Relaxed structures from a DFT study of the Σ3 (55-1)/(117)[1-10] asymmetric tilt grain boundary in rock-salt TaC

They can include metastable forms and reference structures, such as a clean host or a free molecule. Learned potentials proposed many of the starting structures, and made any amorphous part.

One form of the boundary (41 C and 41 Ta atoms), relaxed in r2SCAN:
82
Lattice="3.155 0 0 1.5775 11.2657 -0.0015 0 0.9247 25.819" pbc="T T T"
C 1.578 0 0
Ta 1.578 2.247 0.376
C 1.578 4.419 0.672
Ta 1.578 6.596 0.913
C 1.578 8.836 1.171
Ta 1.578 11.065 1.564
C 3.155 1.978 1.957
Ta 3.155 4.194 2.26
C 3.155 6.395 2.501
Ta 3.155 8.593 2.733
C 3.155 10.834 3.043
Ta 1.578 1.784 3.543
C 1.578 4.056 3.768
Ta 1.578 6.251 4.106
C 1.578 8.345 4.336
Ta 1.578 10.417 4.438
Ta 3.155 3.863 5.398
C 3.155 6.098 5.669
C 1.578 2.363 5.774
Ta 3.155 8.311 5.917
C 3.155 10.581 6.16
Ta 3.155 1.013 6.265
Ta 1.578 5.833 7.286
C 1.578 8.217 7.526
C 3.155 4.29 7.657
Ta 1.578 2.817 8.017
C 3.155 1.226 8.319
Ta 3.155 10.9 8.502
C 1.578 9.279 8.629
Ta 3.155 7.719 9.071
C 1.578 6.206 9.51
Ta 3.155 4.71 9.867
C 1.578 3.136 10.164
Ta 3.155 1.549 10.427
C 3.155 11.268 10.709
Ta 1.578 9.723 10.966
C 3.155 8.19 11.279
Ta 1.578 6.662 11.682
C 3.155 5.1 11.993
Ta 1.578 3.55 12.32
C 3.155 2.014 12.662
Ta 3.155 11.726 12.908
C 1.578 10.173 13.157
Ta 3.155 8.637 13.499
C 1.578 7.087 13.826
Ta 3.155 5.525 14.137
C 1.578 3.997 14.54
Ta 3.155 2.464 14.853
C 1.578 0.919 15.11
Ta 1.578 10.638 15.392
C 3.155 9.051 15.656
Ta 1.578 7.476 15.952
C 3.155 5.981 16.309
Ta 1.578 4.468 16.748
C 3.155 2.908 17.19
Ta 1.578 1.287 17.317
C 1.578 10.961 17.5
Ta 3.155 9.37 17.802
C 1.578 7.897 18.162
C 3.155 3.97 18.293
Ta 3.155 6.353 18.533
Ta 1.578 11.174 19.554
C 1.578 1.606 19.659
Ta 1.578 3.876 19.902
C 3.155 9.824 20.045
C 1.578 6.089 20.15
Ta 1.578 8.324 20.421
Ta 3.155 1.77 21.381
C 3.155 3.842 21.483
Ta 3.155 5.936 21.713
C 3.155 8.131 22.051
Ta 3.155 10.403 22.276
C 1.578 1.353 22.776
Ta 1.578 3.594 23.086
C 1.578 5.792 23.318
Ta 1.578 7.993 23.559
C 1.578 10.209 23.862
Ta 3.155 1.122 24.255
C 3.155 3.351 24.648
Ta 3.155 5.591 24.906
C 3.155 7.768 25.147
Ta 3.155 9.94 25.444

One form of the boundary (40 C and 40 Ta atoms), relaxed in r2SCAN:
80
Lattice="3.155 0 0 1.5775 11.2657 -0.0029 0 3.974 25.2695" pbc="T T T"
Ta 2.366 5.633 0
C 2.366 7.838 0.273
Ta 2.366 10.022 0.613
C 0.789 0.999 0.925
Ta 0.789 3.236 1.304
C 0.789 5.41 1.609
Ta 3.944 7.592 1.858
C 3.944 9.817 2.126
Ta 2.366 0.791 2.485
C 2.366 2.981 2.895
Ta 2.366 5.187 3.226
C 2.366 7.384 3.426
Ta 2.366 9.564 3.661
C 2.366 11.82 3.975
Ta 0.789 2.78 4.482
C 0.789 5.046 4.744
Ta 3.944 7.294 4.983
C 3.944 9.341 5.302
Ta 3.944 11.377 5.314
Ta 2.366 4.821 6.393
C 2.366 7.138 6.635
C 0.789 3.294 6.724
C 2.366 11.455 7.13
Ta 2.366 1.938 7.222
C 2.366 8.237 7.712
Ta 3.944 9.814 7.669
Ta 0.789 6.703 8.192
C 2.366 5.201 8.649
Ta 0.789 3.71 8.979
C 2.366 2.137 9.299
Ta 2.366 11.819 9.47
C 3.944 10.259 9.762
Ta 2.366 8.706 10.12
C 0.789 7.17 10.42
Ta 2.366 5.652 10.814
C 0.789 4.105 11.14
Ta 2.366 2.539 11.385
C 2.366 12.253 11.681
Ta 3.944 10.691 11.922
C 2.366 9.149 12.278
Ta 0.789 7.617 12.635
C 2.366 6.084 12.993
Ta 0.789 4.542 13.349
C 2.366 2.98 13.589
Ta 2.366 12.694 13.886
C 3.944 11.128 14.13
Ta 2.366 9.582 14.456
C 3.944 8.063 14.851
Ta 2.366 6.527 15.151
C 0.789 4.974 15.509
Ta 2.366 3.414 15.801
C 2.366 13.096 15.971
Ta 3.944 11.524 16.291
C 2.366 10.033 16.621
Ta 3.944 8.53 17.079
Ta 0.789 5.419 17.601
C 2.366 6.996 17.559
Ta 2.366 13.295 18.048
C 2.366 3.778 18.14
C 3.944 11.939 18.547
C 2.366 8.096 18.636
Ta 2.366 10.412 18.878
Ta 0.789 3.856 19.957
C 0.789 5.893 19.968
Ta 0.789 7.94 20.287
C 3.944 10.187 20.526
Ta 3.944 12.453 20.788
C 2.366 3.414 21.296
Ta 2.366 5.67 21.61
C 2.366 7.849 21.844
Ta 2.366 10.046 22.044
C 2.366 12.252 22.376
Ta 2.366 14.442 22.785
C 0.789 5.416 23.145
Ta 0.789 7.641 23.413
C 3.944 9.824 23.661
Ta 3.944 11.997 23.967
C 3.944 14.234 24.345
Ta 2.366 5.211 24.657
C 2.366 7.395 24.997

One form of the boundary (39 C and 39 Ta atoms), relaxed in r2SCAN:
78
Lattice="3.155 0 0 1.5775 11.2657 0.0017 0 -0.6163 24.6772" pbc="T T T"
Ta 0 0 0
C 3.155 2.203 0.392
Ta 3.155 4.414 0.678
C 3.155 6.629 0.893
Ta 3.155 8.822 1.204
C 3.155 11.058 1.534
Ta 1.578 2.005 1.996
C 1.578 4.201 2.242
Ta 1.578 6.379 2.473
C 1.578 8.604 2.707
Ta 1.578 10.836 3.106
C 3.155 1.769 3.571
Ta 3.155 4.083 3.788
C 3.155 6.183 4.034
Ta 3.155 8.3 4.179
C 3.155 10.561 4.595
Ta 1.578 1.484 5.15
C 1.578 3.885 5.409
Ta 1.578 10.081 5.916
C 1.578 7.974 5.953
Ta 3.155 6.496 6.428
C 1.578 4.931 6.524
Ta 3.155 3.41 6.959
C 1.578 1.93 7.389
C 3.155 10.108 7.753
Ta 3.155 0.559 7.874
Ta 1.578 8.459 8.245
C 3.155 6.947 8.533
Ta 1.578 5.424 8.908
C 3.155 3.895 9.201
Ta 1.578 2.395 9.601
C 3.155 0.84 9.953
Ta 3.155 10.521 10.095
C 1.578 8.975 10.412
Ta 3.155 7.427 10.693
C 1.578 5.873 11.053
Ta 3.155 4.344 11.457
C 1.578 2.799 11.772
Ta 3.155 1.227 12.056
C 1.578 -0.306 12.339
Ta 1.578 9.426 12.621
C 3.155 7.854 12.906
Ta 1.578 6.309 13.221
C 3.155 4.78 13.624
Ta 1.578 3.226 13.984
C 3.155 1.678 14.266
Ta 1.578 0.132 14.582
C 1.578 9.813 14.725
Ta 3.155 8.258 15.077
C 1.578 6.758 15.476
Ta 3.155 5.229 15.77
C 1.578 3.706 16.144
Ta 3.155 2.194 16.432
Ta 1.578 10.094 16.803
C 1.578 0.545 16.924
C 3.155 8.724 17.288
Ta 1.578 7.243 17.719
Ta 1.578 4.157 18.249
C 3.155 5.722 18.153
C 3.155 2.679 18.725
Ta 3.155 0.573 18.761
C 3.155 6.768 19.268
Ta 3.155 9.169 19.528
C 1.578 0.092 20.082
Ta 1.578 2.353 20.498
C 1.578 4.47 20.643
Ta 1.578 6.57 20.889
C 1.578 8.884 21.106
Ta 3.155 -0.183 21.571
C 3.155 2.049 21.971
Ta 3.155 4.274 22.205
C 3.155 6.452 22.436
Ta 3.155 8.649 22.681
C 1.578 -0.405 23.143
Ta 1.578 1.832 23.473
C 1.578 4.024 23.784
Ta 1.578 6.239 24
C 1.578 8.45 24.286

One form of the boundary (80 C and 80 Ta atoms), relaxed in r2SCAN:
160
Lattice="6.31 0 0.0004 1.5775 11.2657 -0.0014 0.0032 0.8311 25.5773" pbc="T T T"
C 0 0 0
C 3.155 0 0
Ta 3.156 2.236 0.358
Ta 6.311 2.237 0.351
C 3.159 4.419 0.654
C 6.308 4.42 0.653
Ta 3.157 6.61 0.918
Ta 6.306 6.601 0.917
C 3.156 8.823 1.204
C 6.31 8.844 1.206
Ta 3.154 11.059 1.504
Ta 6.311 11.056 1.623
C 1.577 1.975 1.929
C 4.733 1.972 1.929
Ta 1.578 4.188 2.214
Ta 4.735 4.182 2.243
C 1.572 6.403 2.497
C 4.739 6.402 2.498
Ta 1.544 8.615 2.771
Ta 4.767 8.616 2.765
C 1.549 10.835 3.084
C 4.76 10.828 3.084
Ta 3.141 1.761 3.494
Ta 6.324 1.768 3.495
C 3.149 4.028 3.734
C 6.318 4.054 3.736
Ta 3.168 6.188 4.089
Ta 6.308 6.235 4.091
C 3.158 8.29 4.38
C 6.309 8.443 4.39
Ta 3.151 10.377 4.379
Ta 6.312 10.521 4.773
Ta 4.729 3.728 5.34
Ta 1.582 3.849 5.307
C 1.584 6.043 5.617
C 4.728 6.016 5.605
C 3.179 2.25 5.672
C 6.287 2.247 5.667
Ta 1.633 8.22 5.917
Ta 4.681 8.231 5.916
Ta 1.581 0.982 6.116
C 1.673 10.426 6.129
C 4.638 10.42 6.13
Ta 6.303 5.731 7.174
Ta 3.153 5.783 7.228
C 1.589 4.197 7.539
C 4.722 4.196 7.523
C 3.155 8.219 7.525
Ta 3.216 2.652 7.804
Ta 6.257 2.656 7.792
C 1.578 1.125 8.179
C 4.736 1.11 8.17
Ta 1.493 10.784 8.261
Ta 4.824 10.783 8.264
C 3.158 9.219 8.63
C 6.313 9.259 8.653
Ta 1.523 7.723 9.066
Ta 4.794 7.724 9.057
C 6.311 6.166 9.347
C 3.158 6.136 9.387
Ta 1.565 4.617 9.662
Ta 4.748 4.62 9.68
C 3.156 3.077 10.015
C 6.312 3.072 10.015
Ta 1.575 1.5 10.276
Ta 4.74 1.501 10.374
C 1.58 11.224 10.557
C 4.735 11.225 10.555
Ta 3.155 9.714 10.899
Ta 6.314 9.697 10.91
C 4.74 8.149 11.191
C 1.575 8.151 11.192
Ta 3.154 6.612 11.496
Ta 6.316 6.588 11.524
C 1.583 5.052 11.867
C 4.731 5.053 11.866
Ta 3.147 3.505 12.205
Ta 6.32 3.492 12.214
C 1.581 1.95 12.484
C 4.732 1.97 12.53
Ta 1.58 11.679 12.787
Ta 4.735 11.679 12.787
C 3.16 10.123 13.048
C 6.312 10.144 13.093
Ta 1.573 8.601 13.363
Ta 4.745 8.588 13.372
C 3.161 7.04 13.712
C 6.309 7.041 13.71
Ta 1.576 5.506 14.053
Ta 4.738 5.482 14.081
C 3.153 3.944 14.386
C 6.317 3.942 14.385
Ta 1.579 2.396 14.667
Ta 4.737 2.38 14.679
C 3.157 0.868 15.022
C 6.313 0.87 15.021
Ta 3.152 10.592 15.203
Ta 6.318 10.594 15.301
C 1.58 9.021 15.563
C 4.736 9.016 15.563
Ta 3.144 7.473 15.898
Ta 6.327 7.476 15.915
C 1.581 5.927 16.231
C 4.734 5.958 16.191
Ta 3.099 4.369 16.521
Ta 6.369 4.37 16.512
C 1.58 2.835 16.925
C 4.735 2.874 16.947
Ta 3.068 1.31 17.313
Ta 6.4 1.309 17.317
C 3.156 10.983 17.408
C 6.315 10.968 17.398
Ta 1.636 9.437 17.786
Ta 4.676 9.442 17.773
C 6.304 7.896 18.039
C 4.737 3.874 18.053
C 3.17 7.898 18.055
Ta 4.739 6.311 18.35
Ta 1.59 6.362 18.404
C 3.254 1.673 19.447
C 6.22 1.668 19.448
Ta 6.311 11.112 19.461
Ta 3.211 3.863 19.661
Ta 6.26 3.873 19.66
C 1.605 9.846 19.911
C 4.713 9.844 19.906
C 3.164 6.078 19.972
C 6.309 6.051 19.961
Ta 3.164 8.365 20.237
Ta 6.31 8.244 20.27
Ta 1.581 1.572 20.804
Ta 4.741 1.717 21.199
C 1.583 3.651 21.188
C 4.735 3.804 21.197
Ta 1.585 5.858 21.486
Ta 4.724 5.905 21.488
C 1.575 8.039 21.842
C 4.744 8.066 21.844
Ta 1.568 10.325 22.082
Ta 4.752 10.332 22.084
C 3.133 1.265 22.493
C 6.343 1.258 22.494
Ta 3.125 3.478 22.812
Ta 6.348 3.478 22.807
C 3.153 5.692 23.079
C 6.321 5.69 23.081
Ta 3.158 7.911 23.334
Ta 6.315 7.906 23.363
C 3.159 10.121 23.649
C 6.315 10.119 23.648
Ta 1.582 1.037 23.954
Ta 4.738 1.034 24.074
C 1.583 3.249 24.371
C 4.737 3.27 24.374
Ta 1.586 5.493 24.66
Ta 4.735 5.484 24.66
C 1.585 7.673 24.924
C 4.734 7.675 24.923
Ta 1.581 9.857 25.226
Ta 4.736 9.857 25.22
